Relaxed point defects in Zn3V2O8 (Cmce)

Each is one defect in a periodic cell, named by the atoms that it adds and removes. Nearby atoms may have rearranged, and its site needn't be the most stable one. Unless it was free, the lattice is the bulk crystal's, which may come from another functional.

One O vacancy (O47V12Zn18), relaxed in r2SCAN:
77
Lattice="6.053 0 -8.2427 -3.0265 -5.7701 -8.2427 0 0 -24.7282" pbc="T T T"
V 3.033 -4.358 -36.127
O 0.004 -5.752 -35.089
V -0.018 -4.366 -33.96
Zn 3.002 -5.761 -32.982
O 1.376 -4.404 -32.996
O 4.396 -1.376 -32.952
O 2.983 -2.908 -31.096
Zn 1.454 -4.214 -30.924
O -0.042 -2.875 -30.727
Zn -0.052 -5.74 -28.892
O -1.657 -4.362 -28.901
O 4.673 -1.359 -28.854
O 1.631 -4.412 -28.838
O 1.366 -1.372 -28.846
V 3.011 -4.368 -27.857
O 3.019 -2.897 -26.973
O -3.007 -5.761 -26.773
Zn 1.514 -1.569 -26.785
Zn 4.542 -1.589 -26.802
O 0 -2.911 -26.577
V -0.004 -4.389 -25.703
O -1.387 -4.45 -24.719
O 1.377 -4.455 -24.717
O 1.661 -1.372 -24.726
O 4.44 -1.367 -24.749
Zn 0.002 -0.043 -24.696
V 3.059 -1.424 -23.75
O 3.071 -2.903 -22.865
Zn -1.543 -4.19 -22.656
Zn 1.544 -4.182 -22.655
O 3.095 -0.055 -22.651
O 0.002 -0.045 -22.699
O -0.002 -2.92 -22.476
V 0.001 -1.422 -21.607
Zn 0.002 -5.739 -20.57
O -1.65 -4.416 -20.59
O 1.646 -4.413 -20.591
O 1.392 -1.359 -20.627
O 4.677 -1.367 -20.624
V 3.035 -4.369 -19.61
O 3.031 -2.893 -18.728
O 0.009 -5.766 -18.56
Zn 1.513 -1.58 -18.573
Zn 4.536 -1.567 -18.57
O 3.015 -0.01 -18.589
O 6.03 -0.001 -18.499
O 0.017 -2.895 -18.351
V 0.022 -4.363 -17.453
O -1.373 -4.406 -16.494
O 1.398 -4.4 -16.456
O 1.654 -1.432 -16.444
O 4.393 -1.437 -16.439
V 3.022 -1.434 -15.48
Zn 1.761 -3.857 -14.475
O 0.016 -0.009 -14.464
O 6.034 -0.008 -14.453
Zn -1.456 -4.213 -14.425
O 3.022 -0.096 -14.361
O 0.045 -2.877 -14.242
V 0.008 -1.399 -13.348
Zn 0.054 -5.741 -12.396
O -1.64 -4.411 -12.351
O 1.67 -4.363 -12.415
O 1.39 -1.36 -12.359
O 4.658 -1.365 -12.356
O 3.029 -2.898 -10.494
O -3.024 -5.767 -10.251
Zn 1.511 -1.588 -10.295
Zn 4.541 -1.583 -10.278
O -0.017 -2.89 -10.113
O -1.392 -4.405 -8.23
O 1.614 -1.374 -8.246
Zn 0.021 -0.001 -8.233
V 2.997 -1.427 -7.25
Zn -1.748 -3.863 -6.247
O 2.956 -0.062 -6.148
V -0.01 -1.402 -5.095
